Relaxed structures: amorphous Sn42Zn32In26 oxide

A learned potential made each cell by melting and quenching, and DFT then relaxed it at 0 K.

A cell of the glass, with its volume free (In10O59Sn16Zn12), relaxed in r2SCAN+rVV10:
97
Lattice="10.747 0 0 0 10.747 0 0 0 10.747" pbc="T T T"
O 0.204 2.183 0.091
In 1.354 4.593 0.181
Sn 1.827 9.858 0.206
O 5.465 0.911 0.282
O 2.677 0.984 0.63
O 4.551 6.34 0.699
O 6.288 8.463 0.683
O 3.404 8.851 0.848
O 7.208 5.683 1.044
O 8.248 10.349 0.952
Zn 6.891 3.754 1.158
O 8.222 2.453 1.479
O 1.185 6.443 1.467
Zn 2.966 7.081 1.721
O 9.463 7.669 1.695
O 0.599 10.418 1.698
Sn 4.301 1.587 1.765
Sn 1.126 1.715 1.908
O 1.585 3.697 2.044
Zn 9.654 9.567 2.223
O 5.16 3.339 2.277
Sn 6.091 6.69 2.347
In 6.667 9.967 2.278
O 5.008 0.14 3.004
Sn 10.633 6.631 3.013
O 4.266 7.066 3.142
O 2.775 1.586 3.158
O 6.899 8.196 3.38
In 8.558 1.831 3.451
O 10.68 1.881 3.503
O 8.401 10.477 3.51
Zn 2.289 4.195 3.742
O 9.506 5.185 3.732
O 6.673 5.296 3.799
O 10.156 8.31 4.041
O 1.471 6.102 4.237
Sn 5.47 3.698 4.309
O 6.822 2.262 4.421
In 3.453 0.039 4.452
O 2.574 8.79 4.455
O 3.872 4.888 4.751
Sn 3.375 6.969 4.973
In 8.123 8.956 4.966
Sn 8.248 5.36 5.25
O 4.402 2.291 5.338
In 0.667 9.223 5.332
O 1.577 0.382 5.521
Sn 0.361 2.004 5.543
O 9.135 1.825 5.575
O 1.664 3.49 5.574
Zn 5.914 1.15 5.953
Zn 0.874 5.299 6.012
O 8.124 7.152 6.078
O 4.991 7.489 6.092
O 6.703 4.447 6.236
O 7.048 10.293 6.261
O 4.309 10.459 6.329
O 9.829 4.655 6.434
O 9.59 9.484 6.504
Zn 3.403 3.32 6.654
O 2.423 6.267 6.729
Zn 5.589 9.127 6.985
Zn 5.446 5.976 7.081
In 8.798 0.608 7.225
O 1.383 8.807 7.163
O 0.109 1.528 7.499
In 2.644 10.406 7.539
Zn 9.277 7.83 7.554
O 6.184 1.819 7.855
O 4.631 4.334 7.883
O 3.049 1.794 8.085
Sn 6.919 3.638 8.153
O 10.64 6.587 8.247
Sn 1.84 7.324 8.386
Sn 9.846 4.637 8.517
O 7.92 5.396 8.455
O 1.008 3.939 8.742
O 8.737 2.917 8.764
O 3.381 8.653 8.765
O 5.879 9.44 8.95
Sn 1.234 1.993 9.076
O 5.5 6.595 9.062
O 1.448 0.022 9.247
O 8.64 0.308 9.222
In 4.711 1.911 9.405
O 8.479 7.946 9.443
O 2.561 5.997 9.734
Sn 4.348 5.008 9.85
O 6.02 3.717 10.03
Zn 7.29 6.351 10.007
O 0.945 8.313 10.043
Sn 7.541 9.634 10.02
Sn 4.72 8.178 10.163
O 3.315 3.39 10.463
O 10.061 5.097 10.509
Zn 8.928 1.785 10.559
In 10.136 7.154 10.603

A cell of the glass, with its volume free (In10O62Sn17Zn13), relaxed in r2SCAN+rVV10:
102
Lattice="10.8883 0 0 0 10.8883 0 0 0 10.8883" pbc="T T T"
O 1.93 3.258 0.085
O 9.243 6.037 0.072
O 10.658 0.792 0.22
O 1.129 5.953 0.328
O 6.256 7.295 0.267
O 3.597 8.195 0.291
In 5.708 2.817 0.637
O 9.729 3.469 1.03
O 4.339 5.16 1.029
In 1.746 7.95 1.196
O 7.056 4.403 1.334
Sn 5.149 9.042 1.315
O 1.765 10.228 1.37
O 3.948 2.255 1.562
Sn 10.467 5.356 1.565
Sn 2.833 3.948 1.717
Sn 8.709 8.535 1.837
Sn 6.049 6.044 1.921
O 10.536 7.424 2.08
Zn 2.908 0.724 2.189
Zn 10.819 0.673 2.208
O 6.878 1.884 2.153
O 6.939 9.602 2.381
Sn 8.388 3.19 2.52
O 1.037 4.34 2.605
O 4.971 7.619 2.686
O 4.339 10.382 2.703
O 7.683 7.077 2.809
O 9.85 9.863 2.812
O 2.201 7.002 3.032
O 9.253 4.945 3.086
O 1.493 1.413 3.405
O 9.591 1.773 3.364
In 6.122 0.507 3.519
O 3.331 4.052 3.724
O 5.495 5.501 3.808
Zn 0.527 7.803 3.865
Sn 3.402 5.997 4.321
In 6.384 7.974 4.266
O 7.765 3.349 4.521
In 1.419 3.481 4.547
Zn 3.583 9.417 4.517
Zn 9.2 10.073 4.533
O 1.605 9.213 4.666
O 5.065 2.029 4.795
Zn 9.601 5.181 4.878
O 5.59 9.844 5.018
O 7.647 0.511 5.094
In 5.91 4.013 5.138
In 1.356 0.287 5.194
O 4.155 7.663 5.154
Sn 9.059 1.961 5.318
O 10.269 7.019 5.289
O 1.756 5.529 5.455
O 10.477 3.436 5.627
O 8.136 8.907 5.609
O 10.251 0.274 5.827
O 2.096 2.116 6.093
O 6.629 6.944 6.082
O 4.361 5.248 6.323
O 3.256 10.665 6.276
Sn 4.129 1.584 6.458
O 8.687 5.278 6.604
Sn 6.795 10.212 6.623
Sn 8.616 7.266 6.707
In 1.04 6.99 6.791
Sn 4.789 7.274 7.03
O 6.099 3.478 7.145
O 8.67 2.076 7.287
O 5.749 0.827 7.545
O 2.812 7.858 7.556
O 10.313 8.252 7.624
In 9.835 3.981 7.678
Zn 9.957 10.266 7.667
O 5.699 8.937 7.867
Zn 2.677 9.707 7.921
Zn 1.748 1.812 8.111
O 3.657 2.617 8.144
Sn 4.654 4.449 8.233
O 8.07 10.078 8.214
O 0.784 0.032 8.329
O 0.198 5.737 8.417
Sn 7.097 2.414 8.521
O 5.337 6.355 8.693
O 8.095 7.132 8.686
O 0.437 3.046 8.825
O 3.104 5.334 9.135
O 3.05 0.039 9.423
O 8.619 3.487 9.397
Zn 4.932 0.313 9.456
Sn 7.067 8.628 9.542
O 6.003 3.993 9.721
Sn 1.387 4.66 9.701
In 10.09 7.435 9.66
O 6.392 1.44 10.085
Zn 7.74 5.025 10.316
Zn 4.239 6.588 10.339
O 0.814 8.609 10.252
Sn 1.223 10.563 10.342
Zn 10.078 2.427 10.377
O 5.818 9.841 10.51
O 8.725 8.854 10.765

A cell of the glass, with its volume free (In10O59Sn16Zn12), relaxed in r2SCAN+rVV10:
97
Lattice="10.7637 0 0 0 10.7637 0 0 0 10.7637" pbc="T T T"
O 8.828 6.429 0.128
Sn 6.18 0.186 0.229
O 0.459 3.123 0.187
Zn 4.012 8.728 0.166
O 5.229 2.041 0.545
Zn 8.999 9.895 0.676
O 6.096 4.668 0.793
Sn 1.599 4.556 1.123
In 10.635 7.228 1.059
Sn 9.531 2.095 1.169
O 3.597 4.319 1.216
Sn 8.059 5.001 1.259
O 4.669 7.588 1.496
O 7.84 0.677 1.584
O 4.778 10.323 1.586
O 1.6 6.436 1.871
Sn 5.047 5.75 2.164
O 9.583 8.824 2.272
In 4.744 2.278 2.506
O 8.838 3.509 2.476
O 10.686 1.086 2.562
O 2.826 1.603 2.572
O 1.642 9.117 2.587
O 9.574 6.05 2.68
O 6.988 6.106 2.676
Zn 3.029 10.454 2.811
O 0.913 3.926 2.891
Zn 5.114 8.879 2.938
Zn 2.37 7.454 3.331
In 8.242 7.604 3.446
Sn 0.024 9.96 3.514
Zn 7.517 0.196 3.568
O 4.981 4.061 3.689
O 6.23 1.646 3.797
Sn 1.353 2.139 3.803
O 4.17 6.536 3.798
O 6.786 9.082 3.813
Sn 9.939 4.479 3.926
O 4.029 9.796 4.359
O 1.338 0.304 4.634
O 9.122 10.419 4.706
O 1.916 6.183 4.789
O 10.568 2.785 4.87
Sn 3.519 4.989 4.959
O 0.106 8.449 5.016
O 2.522 3.204 5.103
O 8.268 3.976 5.068
Sn 6.381 3.152 5.206
Zn 4.585 0.439 5.513
O 10.134 5.673 5.532
O 8.085 7.653 5.579
Zn 6.219 8.437 5.722
O 6.269 5.047 6.06
O 7.521 1.705 6.172
O 4.864 2.23 6.15
Sn 0.84 6.851 6.295
Sn 9.433 9.124 6.313
Zn 1.761 10.238 6.262
In 9.434 2.614 6.489
In 8.288 5.721 6.564
O 5.752 10.106 6.734
O 3.761 4.786 6.902
O 4.974 7.474 6.927
O 2.074 8.418 6.991
O 3.179 0.378 7.243
In 3.034 2.717 7.152
O 0.055 10.33 7.386
O 10.152 7.633 7.594
Sn 7.174 0.431 7.662
O 1.328 5.563 7.746
Sn 5.426 5.668 7.8
In 4.045 9.095 7.827
O 8.168 9.481 7.83
O 0.8 2.57 7.873
O 9.093 4.21 7.888
O 9.014 1.502 8.195
O 7.261 6.505 8.25
O 6.068 3.874 8.663
Sn 0.08 0.985 8.91
In 0.948 8.81 8.861
In 0.097 4.328 8.982
Zn 7.77 3.076 9.051
Zn 2.528 6.207 9.123
O 3.353 2.687 9.249
O 6.677 1.259 9.346
Zn 3.331 0.768 9.402
In 8.294 7.871 9.382
O 4.296 5.613 9.515
O 2.843 8.106 9.509
O 1.604 10.716 9.633
O 4.674 10.127 9.66
Sn 4.801 3.72 10.217
O 0.95 5.689 10.321
O 10.197 8.594 10.267
O 9.836 0.671 10.591
O 8.557 3.468 10.733
O 7.308 9.271 10.652

A cell of the glass, with its volume free (In10O60Sn16Zn13), relaxed in r2SCAN+rVV10:
99
Lattice="10.764 0 0 0 10.764 0 0 0 10.764" pbc="T T T"
O 3.524 5.466 0.015
O 0.693 3.52 0.574
Sn 5.334 5.018 0.614
O 3.11 2.31 0.756
O 6.002 3.066 0.789
O 8.955 5.492 0.913
O 4.308 10.725 1.1
Sn 0.084 5.215 1.442
O 6.776 8.933 1.432
O 7.551 0.617 1.511
Sn 7.901 2.614 1.47
O 3.315 8.099 1.459
O 9.803 8.655 1.475
Sn 8.003 7.28 1.575
O 1.143 0.213 1.665
O 6.381 6.148 1.903
Zn 1.433 2.145 2.006
In 9.82 10.754 1.951
O 1.068 6.698 2.226
O 9.738 2.065 2.284
Zn 4.238 2.65 2.261
Sn 2.775 9.874 2.27
O 4.52 4.569 2.47
Sn 5.897 10.563 2.475
O 7.719 3.792 3.044
Zn 2.871 6.975 2.987
O 5.203 1.495 3.44
O 0.254 4.458 3.355
O 8.694 7.032 3.413
In 10.634 7.915 3.444
O 4.714 9.144 3.429
O 2.544 2.906 3.615
Sn 6.101 4.854 3.637
O 1.799 8.708 3.703
O 2.757 0.333 3.846
O 10.074 10.058 3.978
O 7.055 10.12 4.087
In 9.545 3.195 4.191
O 3.119 5.985 4.559
O 6.387 6.507 4.755
Sn 6 8.515 4.807
Sn 1.774 4.388 4.885
Sn 3.694 1.688 5.035
O 8.482 1.638 5.111
In 1.285 10.231 5.141
O 5.713 3.682 5.176
O 10.311 7.318 5.424
Sn 8.602 10.411 5.423
O 8.657 4.624 5.508
Sn 8.468 6.596 5.509
O 0.323 3.138 5.728
O 7.802 8.503 5.823
Zn 6.749 2.083 5.861
O 3.079 3.325 6.191
O 2.309 0.793 6.334
O 5.174 0.951 6.25
O 1.372 5.677 6.456
In 3.072 7.079 6.454
O 4.922 8.595 6.48
Zn 6.301 4.744 6.733
O 1.876 8.849 6.688
O 10.239 10.271 6.653
Zn 10.75 8.392 6.925
Zn 9.231 3.479 7.076
O 7.559 0.103 7.192
O 4.684 5.787 7.281
In 1.384 2.262 7.444
O 7.524 6.245 7.351
O 7.264 3.191 7.486
Sn 5.607 10.325 7.697
Zn 3.741 4.2 7.855
Zn 5.844 7.199 7.933
Zn 9.286 0.362 8.238
O 10.155 2.051 8.154
Zn 2.067 10.028 8.304
Sn 0.804 5.768 8.387
O 10.153 7.377 8.405
O 2.494 6.886 8.512
O 9.878 4.651 8.63
O 1.851 4.024 8.657
O 6.305 8.783 8.816
O 3.93 10.183 8.808
O 4.425 2.853 9.128
O 1.954 1.113 9.171
In 8.347 5.861 9.285
In 6.546 2.792 9.361
O 6.051 0.699 9.545
O 6.431 5.12 9.712
Zn 10.295 2.984 9.844
Sn 3.813 1.057 10.033
O 1.347 9.089 9.985
O 9.271 10.205 9.959
Sn 10.275 8.406 10.202
O 8.303 7.663 10.344
O 8.449 2.74 10.359
In 7.219 9.816 10.358
Zn 2.529 3.806 10.451
O 0.598 6.352 10.457
In 2.56 7.38 10.492

A cell of the glass, with its volume free (In10O59Sn16Zn12), relaxed in r2SCAN+rVV10:
97
Lattice="10.7557 0 0 0 10.7557 0 0 0 10.7557" pbc="T T T"
Sn 8.274 3.04 0.234
In 0.973 2.885 0.271
O 3.941 5.856 0.337
In 9.127 10.483 0.425
O 0.21 9.517 0.47
Sn 5.887 5.49 0.628
O 7.183 9.808 0.572
O 4.044 10.59 0.704
O 7.767 4.864 0.914
In 5.93 0.709 1.051
O 9.985 3.555 1.269
In 9.644 5.784 1.531
Sn 2.622 6.693 1.482
O 8.723 7.727 1.503
O 7.911 1.524 1.581
Zn 3.812 3.155 1.706
O 2.008 3.959 1.84
O 0.708 6.796 1.909
Sn 6.975 8.45 2.087
O 2.717 8.565 2.139
O 5.366 4.238 2.208
O 5.888 6.808 2.298
In 0.573 8.957 2.383
Sn 3.604 10.337 2.642
O 5.696 9.943 2.741
O 4.307 1.548 2.767
O 9.603 10.404 2.767
In 8.929 1.702 3.317
O 3.34 6.099 3.331
O 1.701 10.701 3.339
In 1.146 4.368 3.657
O 10.011 5.478 3.694
Sn 5.393 5.474 3.822
O 7.574 8.565 4.068
O 10.347 2.913 4.236
O 7.499 3.031 4.293
O 0.173 8.462 4.377
Zn 4.14 2.209 4.592
Zn 3.439 7.627 4.583
O 3.789 9.614 4.591
Zn 6.124 10.144 4.637
O 7.316 5.699 4.732
Sn 9.278 9.657 4.685
O 7.955 0.447 4.807
O 2.304 2.904 5.029
Sn 8.889 4.41 5.006
O 4.675 4.105 5.134
O 5.161 6.998 5.184
Sn 1.796 10.021 5.286
O 1.579 5.457 5.435
O 10.716 0.072 5.628
O 5.367 1.014 5.614
Zn 0.61 1.98 5.601
Sn 7.054 7.427 5.829
In 0.099 6.952 5.867
Sn 7.116 1.922 6.063
O 2.139 8.151 6.055
Sn 3.063 4.437 6.284
O 8.959 8.37 6.269
O 8.747 3.013 6.511
O 6.439 9.315 6.546
O 9.601 5.469 6.592
O 2.692 0.37 6.668
In 4.626 10.359 7.161
O 0.467 2.3 7.47
O 6.201 3.069 7.459
O 8.026 0.78 7.625
O 7.004 6.552 7.63
O 3.382 5.935 7.733
Zn 8.204 9.619 7.682
O 3.288 3.277 7.892
O 0.554 7.094 7.946
Zn 7.164 4.684 8.092
Sn 2.521 7.768 8.055
Zn 2.135 1.593 8.176
Sn 9.436 2.114 8.195
O 4.323 8.559 8.251
Zn 10.262 5.297 8.564
Zn 5.519 7.146 8.696
O 4.379 0.807 8.824
O 1.654 9.416 8.853
Sn 5.006 2.712 9.071
O 8.71 3.838 9.095
O 9.118 9.103 9.316
O 0.906 4.333 9.528
O 5.66 4.715 9.47
In 2.868 4.897 9.538
Sn 0.221 8.164 9.728
O 1.527 1.243 10.002
Zn 2.805 10.558 10.027
O 9.455 1.522 10.132
O 9.795 6.508 10.136
O 2.008 7.116 10.152
Zn 8.157 7.57 10.178
O 6.444 2.211 10.419
O 3.628 3.13 10.526
O 6.338 7.245 10.453
